Relaxed structures: Fm-3m Au(111) on P63/mmc Li3P(10-10)

9 cells of Au(111) on 2 of Li3P(10-10), with [1-10] along [1-210]; the film is strained by −0.3% and −3.2% in the plane and +2.4% along its normal. The learned potential PET-MAD placed the film on the substrate, for up to three pairs of terminations. DFT then relaxed up to 6 Å on each side of the interface, with the rest of the substrate held and the rest of the film rigid, and the same atoms of each slab alone.

The interface (Au45Li84P28), relaxed in r2SCAN+rVV10:
157
Lattice="-8.4421 0 0 -4.221 -7.5338 0 0 0 50.4" pbc="T T F"
Li -6.325 -1.885 6.792
Li -2.104 -1.885 6.792
P -8.437 -1.886 8.004
P -4.216 -1.886 8.004
Li -8.44 -6.976 8.061
Li -4.219 -6.976 8.061
Li -8.445 -4.331 8.061
Li -4.224 -4.331 8.061
P -10.551 -5.652 9.063
P -6.33 -5.652 9.063
Li -6.334 -3.126 9.196
Li -2.113 -3.126 9.196
Li -6.329 -0.644 9.2
Li -2.108 -0.644 9.2
Li -8.441 -5.656 10.371
Li -4.22 -5.656 10.371
Li -8.441 -1.889 10.419
Li -4.219 -1.889 10.419
Li -10.555 -6.899 11.604
Li -6.334 -6.899 11.604
Li -10.553 -4.402 11.603
Li -6.332 -4.402 11.603
P -6.33 -1.883 11.626
P -2.109 -1.883 11.626
P -8.442 -5.65 12.817
P -4.221 -5.65 12.817
Li -8.442 -3.135 12.817
Li -4.221 -3.135 12.817
Li -8.442 -0.632 12.817
Li -4.221 -0.632 12.817
Li -10.553 -5.65 14.035
Li -6.332 -5.65 14.035
Li -6.332 -1.883 14.035
Li -2.111 -1.883 14.035
Li -8.442 -6.902 15.254
Li -4.221 -6.902 15.254
Li -8.442 -4.399 15.254
Li -4.221 -4.399 15.254
P -8.442 -1.883 15.254
P -4.221 -1.883 15.254
P -10.553 -5.65 16.472
P -6.332 -5.65 16.472
Li -6.332 -3.135 16.472
Li -2.111 -3.135 16.472
Li -6.332 -0.632 16.472
Li -2.111 -0.632 16.472
Li -8.442 -5.65 17.691
Li -4.221 -5.65 17.691
Li -8.442 -1.883 17.691
Li -4.221 -1.883 17.691
Li -10.553 -6.902 18.91
Li -6.332 -6.902 18.91
Li -10.553 -4.399 18.91
Li -6.332 -4.399 18.91
P -6.332 -1.883 18.91
P -2.111 -1.883 18.91
P -8.442 -5.65 20.128
P -4.221 -5.65 20.128
Li -8.442 -3.135 20.128
Li -4.221 -3.135 20.128
Li -8.442 -0.632 20.128
Li -4.221 -0.632 20.128
Li -10.553 -5.65 21.346
Li -6.332 -5.65 21.346
Li -6.332 -1.883 21.346
Li -2.111 -1.883 21.346
Li -8.442 -6.902 22.565
Li -4.221 -6.902 22.565
Li -8.442 -4.399 22.565
Li -4.221 -4.399 22.565
P -8.442 -1.883 22.565
P -4.221 -1.883 22.565
P -10.553 -5.65 23.784
P -6.332 -5.65 23.784
Li -6.332 -3.135 23.784
Li -2.111 -3.135 23.784
Li -6.332 -0.632 23.784
Li -2.111 -0.632 23.784
Li -8.442 -5.65 25.002
Li -4.221 -5.65 25.002
Li -8.442 -1.883 25.002
Li -4.221 -1.883 25.002
Li -10.553 -6.902 26.22
Li -6.332 -6.902 26.22
Li -10.553 -4.399 26.22
Li -6.332 -4.399 26.22
P -6.332 -1.883 26.22
P -2.111 -1.883 26.22
P -4.222 -5.683 27.333
Li -4.22 -0.63 27.338
P -8.443 -5.63 27.434
Li -8.443 -0.663 27.353
Li -8.443 -3.106 27.464
Li -4.224 -3.198 27.561
Li -10.621 -5.421 28.58
Li -6.266 -5.419 28.577
Li -6.34 -1.807 28.779
Li -2.107 -1.814 28.776
Li -4.227 -6.86 29.53
Li -8.442 -6.898 29.72
Li -8.444 -4.386 29.827
P -8.447 -1.812 29.961
P -4.223 -1.823 30.067
Li -4.226 -4.256 30.566
P -10.552 -5.665 30.922
P -6.345 -5.664 30.917
Li -1.791 -3.151 31.299
Li -6.66 -3.143 31.291
Li -6.281 -0.618 31.314
Li -2.162 -0.62 31.296
Li -4.23 -6.592 31.848
Li -8.451 -6.046 32.106
Au -4.214 -2.066 32.568
Au -11.139 -4.862 33.191
Au -5.73 -4.833 33.165
Au -6.852 -2.227 33.842
Au -1.554 -2.22 33.844
Au -9.813 -7.281 33.986
Au -7.03 -7.281 33.957
Au -4.205 -7.406 34.109
Au -8.434 -4.512 34.098
Au -4.214 -3.549 35.053
Au -11.299 -6.279 36.297
Au -8.45 -6.293 36.303
Au -5.597 -6.257 36.283
Au -10.052 -3.835 36.312
Au -6.862 -3.832 36.305
Au -5.608 -1.349 36.331
Au -2.851 -1.333 36.331
Au -8.451 -1.439 36.369
Au -9.909 -5.506 38.684
Au -7.095 -5.506 38.684
Au -4.281 -5.506 38.684
Au -8.502 -2.995 38.684
Au -5.688 -2.995 38.684
Au -2.874 -2.995 38.684
Au -7.095 -0.483 38.684
Au -4.281 -0.483 38.684
Au -1.467 -0.483 38.684
Au -9.908 -7.179 41.117
Au -7.094 -7.179 41.117
Au -4.28 -7.179 41.117
Au -8.501 -4.668 41.117
Au -5.687 -4.668 41.117
Au -2.873 -4.668 41.117
Au -7.094 -2.157 41.117
Au -4.28 -2.157 41.117
Au -1.466 -2.157 41.117
Au -11.313 -6.334 43.614
Au -8.499 -6.334 43.614
Au -5.685 -6.334 43.614
Au -9.906 -3.823 43.614
Au -7.092 -3.823 43.614
Au -4.278 -3.823 43.614
Au -8.499 -1.312 43.614
Au -5.685 -1.312 43.614
Au -2.871 -1.312 43.614

The strained slab of Fm-3m Au(111) alone (Au45), relaxed in r2SCAN+rVV10:
45
Lattice="-8.4421 0 0 -4.221 -7.5338 0 0 0 23.04" pbc="T T F"
Au -9.801 -7.13 6.671
Au -6.987 -7.13 6.671
Au -4.173 -7.13 6.671
Au -8.394 -4.619 6.671
Au -5.58 -4.619 6.671
Au -2.766 -4.619 6.671
Au -6.987 -2.107 6.671
Au -4.173 -2.107 6.671
Au -1.359 -2.108 6.671
Au -11.22 -6.27 9.115
Au -8.406 -6.27 9.115
Au -5.592 -6.27 9.115
Au -9.813 -3.758 9.115
Au -6.999 -3.758 9.115
Au -4.185 -3.758 9.115
Au -8.406 -1.247 9.115
Au -5.592 -1.247 9.114
Au -2.778 -1.247 9.115
Au -9.853 -5.435 11.522
Au -7.039 -5.435 11.522
Au -4.225 -5.435 11.522
Au -8.446 -2.924 11.522
Au -5.632 -2.924 11.522
Au -2.818 -2.924 11.522
Au -7.039 -0.412 11.522
Au -4.225 -0.412 11.522
Au -1.411 -0.412 11.522
Au -9.852 -7.108 13.955
Au -7.037 -7.108 13.955
Au -4.223 -7.108 13.955
Au -8.445 -4.597 13.955
Au -5.63 -4.597 13.955
Au -2.816 -4.597 13.955
Au -7.037 -2.086 13.955
Au -4.223 -2.086 13.955
Au -1.409 -2.086 13.955
Au -11.257 -6.263 16.452
Au -8.443 -6.263 16.452
Au -5.629 -6.263 16.452
Au -9.85 -3.752 16.452
Au -7.036 -3.752 16.452
Au -4.222 -3.752 16.452
Au -8.443 -1.24 16.452
Au -5.629 -1.24 16.452
Au -2.815 -1.24 16.452
